Relaxed structures from a DFT study of these cases:
- an In vacancy near the interface of amorphous HfO2 on amorphous In3GaZn2O8
- an In vacancy with added 3 H near the interface of amorphous HfO2 on amorphous In3GaZn2O8

They can include metastable forms and reference structures, such as a clean host or a free molecule. Learned potentials proposed many of the starting structures, and made any amorphous part.

A periodic cell (Ga10H3Hf40In29O160Zn20), relaxed in HSE06:
262
Lattice="11 0 0 0 11 0 0 0 26.6804" pbc="T T T"
O 4.342 5.779 0.323
In 1.715 9.231 0.256
O 5.05 0.016 0.522
Ga 0.823 4.066 0.747
O 3.475 8.284 0.719
O 10.502 5.388 0.922
In 9.637 1.812 0.956
Zn 5.078 1.872 1.094
O 0.406 7.776 1.115
O 7.028 5.304 1.427
Zn 6.901 7.389 1.412
O 7.423 9.664 1.471
O 8.854 7.35 1.567
In 9.602 9.393 1.793
In 1.905 0.925 1.905
O 0.603 2.575 1.914
O 1.937 5.064 1.947
O 0.692 10.204 1.892
In 4.85 9.514 1.953
In 3.655 6.528 2.098
Zn 7.212 0.409 2.293
O 3.564 2.127 2.413
Zn 5.93 4.122 2.429
In 8.893 5.263 2.35
Ga 0.723 6.449 2.395
O 9.229 0.404 2.493
O 6.44 2.277 2.521
O 9.163 3.199 2.774
O 5.379 7.623 2.756
O 3.103 10.399 2.923
Zn 3.014 3.802 3.203
O 2.107 7.348 3.265
O 4.592 5.027 3.427
O 5.759 10.7 3.549
O 10.487 5.967 3.658
In 1.513 9.243 3.685
Zn 4.195 0.838 3.846
O 10.242 9.089 3.888
Zn 7.755 2.422 3.986
In 10.984 3.322 3.999
O 7.887 5.62 4.235
O 0.63 1.261 4.334
In 9.919 0.097 4.542
In 5.762 6.567 4.643
O 1.851 3.933 4.701
In 9.229 7.376 4.682
O 7.269 8.084 4.892
O 7.991 0.661 4.964
In 6.606 9.925 5.317
O 3.454 1.298 5.514
O 9.761 3.64 5.632
O 3.816 6.889 5.638
O 7.035 3.07 5.705
O 1.818 9.278 5.74
Ga 8.063 4.632 5.838
In 2.616 5.207 6.124
In 1.513 1.09 6.261
O 6.29 5.474 6.324
O 4.715 9.692 6.324
Ga 3.329 8.447 6.479
O 9.895 7.912 6.563
O 10.632 10.994 6.56
Ga 4.238 0.39 6.922
Zn 5.471 3.587 6.939
In 7.593 1.414 6.972
Zn 0.313 9.151 7.008
O 7.378 10.354 7.213
O 0.931 5.449 7.265
O 5.533 1.564 7.437
O 8.773 5.306 7.447
O 3.785 4.277 7.508
In 10.526 3.914 7.653
O 2.715 0.239 7.919
O 0.836 2.211 7.935
Ga 9.172 7.024 7.957
O 9.048 2.294 8.091
Zn 6.473 6 8.13
O 2.828 8.043 8.222
In 10.316 0.571 8.583
Zn 1.468 6.561 8.721
O 7.562 7.539 8.765
O 6.271 4.123 8.881
O 0.502 9.711 8.918
In 7.026 9.656 9.094
O 10.483 7.025 9.282
Zn 2.128 1.875 9.385
H 4.491 7.136 9.425
Zn 5.386 1.306 9.454
In 2.683 9.712 9.531
In 4.172 4.524 9.59
O 5.192 6.499 9.626
O 4.95 10.348 9.618
O 7.258 1.258 9.745
O 9.031 10.078 9.702
In 7.985 3.378 9.77
O 10 4.25 9.774
O 3.961 2.464 9.884
O 2.489 5.693 10.144
Ga 10.424 8.814 10.241
O 10.441 1.216 10.525
H 1.974 7.21 10.68
O 2.365 0.355 10.771
Ga 9.773 5.914 10.772
O 1.442 8.03 10.82
In 6.894 7.084 11.035
O 7.957 5.32 11.144
O 6.685 9.122 11.146
O 1.671 2.957 11.197
In 8.528 0.625 11.252
O 9.161 7.683 11.289
In 10.638 3.055 11.614
Ga 5.188 10.134 11.588
O 3.662 9.021 11.707
Zn 0.769 0.376 11.834
O 8.533 2.747 11.769
In 3.565 1.956 11.936
H 4.042 8.137 11.861
O 4.055 4.149 12.015
In 2.052 4.877 12.027
O 10.845 9.643 12.013
O 10.869 5.255 12.139
O 5.424 0.898 12.213
O 5.4 6.838 12.544
Zn 8.091 4.273 12.917
In 1.35 8.353 12.892
O 8.099 10.722 13.015
In 9.129 8.809 13.069
O 10.844 1.491 13.152
Ga 4.999 5.178 13.188
O 2.204 6.475 13.465
O 2.657 1.017 13.573
O 6.395 4.132 13.731
O 5.263 9.882 13.702
O 1.238 3.907 13.896
O 10.669 7.563 13.912
Zn 5.879 8.037 14.025
O 7.747 7.772 14.102
Hf 6.401 0.444 14.226
O 9.286 4.646 14.389
Hf 0.11 5.641 14.369
Zn 3.434 10.395 14.375
Zn 9.824 0.735 14.723
Hf 1.218 2.054 14.669
O 2.292 8.794 14.71
O 4.35 5.333 14.948
O 5.237 1.956 15.065
O 8.107 0.439 15.395
Hf 3.123 6.958 15.388
O 0.518 10.944 15.387
Zn 8.366 6.759 15.556
O 10.472 2.449 15.668
Hf 5.86 3.933 15.715
O 4.881 7.993 15.694
O 1.544 5.819 15.956
O 2.482 2.423 16.222
O 10.068 5.987 16.247
O 5.883 10.81 16.195
O 7.527 2.827 16.331
O 6.998 5.474 16.345
O 3.141 10.768 16.317
Hf 9.293 3.908 16.397
Hf 1.401 9.759 16.685
Hf 4.368 1.278 16.835
O 7.647 7.959 17.061
Hf 5.814 8.959 17.202
Hf 7.795 0.946 17.314
O 4.734 3.419 17.305
O 2.491 7.843 17.3
O 10.808 8.321 17.394
O 0.116 4.119 17.622
Hf 0.648 6.451 17.691
O 9.478 10.709 17.669
Hf 1.989 3.342 17.905
O 8.639 4.672 18.193
O 5.954 1.303 18.324
O 9.234 2.088 18.27
Hf 7.098 6.042 18.322
Hf 9.043 8.836 18.339
O 5.317 7.411 18.428
O 4.505 9.906 18.54
O 7.228 10.051 18.525
O 1.299 10.696 18.482
O 3.373 1.948 18.675
O 2.184 5.178 18.752
O 0.898 2.147 19.13
Hf 10.485 0.582 19.237
O 5.988 4.844 19.318
Hf 5.252 3.034 19.432
Hf 10.033 3.689 19.434
Hf 3.625 8.158 19.389
O 10.685 5.89 19.522
O 8.357 7.205 19.489
O 1.499 7.727 19.757
O 10.02 9.511 20.002
Hf 5.9 10.717 20.032
Hf 2.505 0.701 20.072
O 6.819 2.465 20.518
O 4.513 1.049 20.721
O 9.83 1.954 20.715
O 8.699 4.522 20.724
Hf 1.528 5.788 20.654
O 3.627 6.588 20.675
O 2.72 9.729 20.738
O 5.082 9.047 20.915
O 0.649 0.205 21.003
O 0.473 4.006 21.045
Hf 9.3 6.357 21.136
O 4.31 3.707 21.151
Hf 0.713 9.094 21.191
O 7.322 10.656 21.392
O 2.307 1.944 21.711
O 0.105 6.991 21.895
Hf 7.486 3.503 22.003
Hf 0.325 2.161 22.073
O 8.044 7.62 22.1
Hf 4.395 5.501 22.231
O 6.411 5.223 22.394
O 2.26 5.639 22.547
Hf 4.156 2.158 22.645
Hf 3.906 9.148 22.588
Hf 8.213 9.534 22.663
O 1.966 8.57 22.82
O 10.228 9.415 22.797
O 4.208 0.043 23.118
O 8.856 5.364 23.078
O 6.195 2.369 23.264
O 8.891 2.626 23.284
O 4.801 7.383 23.28
O 4.039 4.054 23.638
O 0.601 0.683 23.721
O 0.422 3.254 23.821
Hf 7.268 6.594 23.799
Hf 1.348 6.877 23.822
O 7.29 8.652 24.268
O 8.62 10.919 24.253
O 3.209 1.831 24.559
Hf 9.714 4.219 24.552
Hf 7.538 1.708 24.672
Hf 10.515 10.257 24.687
O 3.748 9.21 24.847
O 6.14 0.199 24.939
O 10.936 5.916 24.912
O 5.762 5.81 25
O 2.81 6.316 25.049
O 0.588 8.512 25.238
Hf 4.131 0.123 25.255
Hf 1.17 1.908 25.253
O 8.039 3.509 25.491
O 8.419 6.248 25.482
Hf 3.847 4.343 25.603
Hf 4.494 7.399 25.581
Hf 7.298 9.898 26.074
O 10.852 0.578 26.194
O 10.591 3.123 26.211
O 9.302 9.155 26.221
O 2.163 3.512 26.28
Zn 6.76 4.692 26.301
O 5.265 3.197 26.41
Hf 10.026 7.114 26.361
O 2.381 0.286 26.5
O 7.95 0.964 26.635
O 6.045 8.307 26.555

A periodic cell (Ga10H3Hf40In29O160Zn20), relaxed in HSE06:
262
Lattice="11 0 0 0 11 0 0 0 26.6804" pbc="T T T"
In 1.706 9.226 0.245
O 4.335 5.775 0.319
O 5.033 0.021 0.516
Ga 0.818 4.063 0.741
O 3.463 8.278 0.711
O 10.496 5.385 0.922
In 9.633 1.812 0.951
Zn 5.049 1.876 1.079
O 0.395 7.778 1.113
O 7.019 5.303 1.417
Zn 6.891 7.386 1.4
O 7.41 9.656 1.455
O 8.844 7.345 1.568
In 9.578 9.394 1.784
In 1.89 0.933 1.874
O 0.579 2.575 1.906
In 4.84 9.508 1.935
O 0.663 10.217 1.868
O 1.925 5.056 1.952
In 3.642 6.522 2.093
Zn 7.188 0.421 2.232
In 8.876 5.259 2.345
O 3.538 2.142 2.392
Zn 5.906 4.118 2.391
Ga 0.709 6.442 2.387
O 9.199 0.409 2.492
O 6.412 2.274 2.519
O 5.369 7.618 2.745
O 9.135 3.197 2.785
O 3.085 10.404 2.886
Zn 2.997 3.802 3.227
O 2.09 7.352 3.251
O 4.584 5.017 3.413
O 5.749 10.702 3.522
In 1.483 9.251 3.635
O 10.477 5.954 3.656
Zn 4.186 0.841 3.8
O 10.213 9.094 3.877
Zn 7.715 2.404 3.99
In 10.953 3.352 3.996
O 7.877 5.617 4.237
O 0.584 1.291 4.326
In 9.889 0.106 4.531
In 5.757 6.552 4.626
O 1.824 3.936 4.722
In 9.214 7.374 4.672
O 7.255 8.081 4.888
O 7.963 0.653 4.995
In 6.588 9.923 5.295
O 3.42 1.335 5.451
O 9.749 3.663 5.649
O 3.8 6.866 5.587
O 7.02 3.064 5.718
O 1.787 9.299 5.677
Ga 8.051 4.631 5.845
In 1.478 1.152 6.233
In 2.582 5.218 6.15
O 6.281 5.478 6.324
O 4.671 9.701 6.254
Ga 3.296 8.439 6.376
O 10.611 0.012 6.547
O 9.892 7.904 6.555
Ga 4.197 0.403 6.832
Zn 5.454 3.592 6.912
In 7.539 1.4 7.006
Zn 0.3 9.163 6.957
O 7.279 10.34 7.235
O 0.913 5.471 7.311
O 5.474 1.548 7.439
O 3.767 4.25 7.494
O 8.754 5.32 7.464
In 10.508 3.934 7.665
O 2.683 0.269 7.849
O 0.809 2.226 7.943
Ga 9.186 7.032 7.964
O 9.008 2.301 8.094
Zn 6.494 6.007 8.13
O 2.762 8.047 8.095
In 10.284 0.593 8.56
Zn 1.473 6.597 8.776
O 7.574 7.548 8.764
O 6.262 4.122 8.859
O 0.426 9.703 8.886
In 6.941 9.62 9.107
O 10.49 7.069 9.33
Zn 5.3 1.212 9.444
Zn 2.083 1.946 9.421
In 2.602 9.74 9.363
H 4.529 7.138 9.485
In 4.202 4.5 9.566
O 5.226 6.492 9.647
O 7.178 1.258 9.722
O 8.947 10.103 9.684
O 4.797 10.269 9.731
In 7.962 3.385 9.774
O 9.984 4.26 9.776
O 3.946 2.44 9.91
O 2.54 5.649 10.11
Ga 10.287 8.856 10.195
O 10.367 1.223 10.508
H 2.45 7.276 10.637
O 2.271 0.333 10.726
O 1.905 8.088 10.737
Ga 9.751 5.919 10.785
O 7.95 5.303 11.145
In 6.886 7.075 11.085
O 6.604 9.114 11.147
In 8.436 0.641 11.237
O 1.653 2.966 11.184
O 9.088 7.689 11.291
In 10.622 3.061 11.62
Ga 5.153 10.112 11.721
Zn 0.66 0.361 11.777
O 8.512 2.746 11.767
H 2.869 10.372 11.756
O 10.924 9.536 11.902
In 3.625 2.023 11.977
O 4.068 4.157 12.02
In 2.059 4.89 12
O 10.879 5.273 12.123
O 5.472 0.908 12.252
O 3.355 9.68 12.292
O 5.471 6.802 12.606
In 1.509 8.334 12.824
Zn 8.086 4.276 12.931
O 8.186 10.707 13.014
O 10.865 1.487 13.136
In 9.214 8.799 13.086
Ga 5.008 5.163 13.218
O 2.261 6.455 13.456
O 2.714 1.122 13.586
O 6.394 4.084 13.739
O 5.417 9.847 13.741
O 1.243 3.923 13.877
O 10.772 7.577 13.853
O 7.827 7.762 14.111
Zn 5.951 7.992 14.069
Hf 6.456 0.449 14.251
Zn 3.441 10.374 14.298
O 9.304 4.664 14.378
Hf 0.14 5.658 14.364
Zn 9.854 0.741 14.712
Hf 1.246 2.075 14.659
O 2.272 8.742 14.787
O 4.369 5.309 14.975
O 5.257 1.94 15.088
O 8.152 0.429 15.4
Hf 3.153 6.952 15.418
O 0.553 10.956 15.365
O 10.48 2.457 15.648
Zn 8.392 6.741 15.571
Hf 5.874 3.914 15.728
O 4.916 7.978 15.711
O 1.565 5.817 15.962
O 2.49 2.418 16.228
O 10.098 5.987 16.24
O 5.936 10.816 16.223
O 7.551 2.814 16.331
O 7.02 5.461 16.344
O 3.181 10.751 16.261
Hf 9.311 3.909 16.387
Hf 1.434 9.751 16.641
Hf 4.385 1.255 16.838
O 7.667 7.95 17.063
Hf 5.838 8.958 17.213
Hf 7.814 0.933 17.319
O 4.745 3.407 17.316
O 2.544 7.814 17.348
O 10.842 8.315 17.383
O 0.133 4.109 17.62
Hf 0.671 6.443 17.699
O 9.5 10.695 17.66
Hf 2.007 3.332 17.911
O 8.657 4.663 18.189
O 5.975 1.296 18.335
O 9.256 2.073 18.27
Hf 7.112 6.035 18.322
Hf 9.071 8.825 18.331
O 5.344 7.41 18.442
O 4.515 9.907 18.538
O 7.254 10.039 18.538
O 1.333 10.691 18.461
O 3.39 1.931 18.673
O 2.199 5.168 18.76
O 0.917 2.136 19.132
Hf 10.512 0.567 19.224
O 6.006 4.834 19.317
Hf 5.264 3.023 19.432
Hf 10.046 3.676 19.431
Hf 3.624 8.146 19.364
O 10.694 5.876 19.522
O 8.376 7.196 19.485
O 1.494 7.712 19.758
O 10.038 9.501 19.994
Hf 5.921 10.715 20.037
Hf 2.525 0.68 20.061
O 6.83 2.46 20.523
O 4.528 1.043 20.723
O 9.849 1.935 20.709
O 8.713 4.508 20.725
Hf 1.534 5.777 20.655
O 3.631 6.59 20.673
O 2.736 9.705 20.728
O 5.109 9.055 20.925
O 0.671 0.187 20.994
O 0.485 3.995 21.043
O 4.313 3.703 21.146
Hf 9.306 6.347 21.132
Hf 0.724 9.081 21.187
O 7.348 10.671 21.394
O 2.32 1.931 21.701
O 0.107 6.979 21.899
Hf 7.49 3.502 22.004
Hf 0.341 2.147 22.06
O 8.049 7.613 22.095
Hf 4.396 5.495 22.223
O 6.411 5.22 22.387
O 2.265 5.633 22.547
Hf 4.16 2.153 22.638
Hf 3.916 9.14 22.576
Hf 8.218 9.528 22.656
O 1.971 8.56 22.817
O 10.23 9.411 22.793
O 4.207 0.036 23.113
O 8.85 5.357 23.078
O 6.196 2.368 23.267
O 8.888 2.617 23.285
O 4.806 7.375 23.278
O 4.04 4.05 23.633
O 0.606 0.674 23.714
O 0.424 3.246 23.81
Hf 7.261 6.591 23.79
Hf 1.344 6.871 23.816
O 7.285 8.649 24.258
O 8.616 10.91 24.255
Hf 9.717 4.208 24.542
O 3.21 1.829 24.554
Hf 7.536 1.704 24.67
Hf 10.515 10.254 24.679
O 3.744 9.203 24.841
O 6.137 0.194 24.936
O 10.93 5.91 24.909
O 5.756 5.804 24.995
O 2.804 6.307 25.046
Hf 4.126 0.116 25.244
Hf 1.168 1.907 25.243
O 0.583 8.506 25.232
O 8.043 3.502 25.492
O 8.407 6.254 25.481
Hf 3.844 4.34 25.596
Hf 4.486 7.392 25.572
Hf 7.295 9.886 26.055
O 10.841 0.583 26.183
O 10.591 3.125 26.203
O 9.299 9.149 26.215
O 2.162 3.505 26.28
Zn 6.765 4.695 26.287
O 5.267 3.202 26.408
Hf 10.019 7.108 26.356
O 2.368 0.279 26.483
O 6.035 8.306 26.543
O 7.94 0.96 26.642
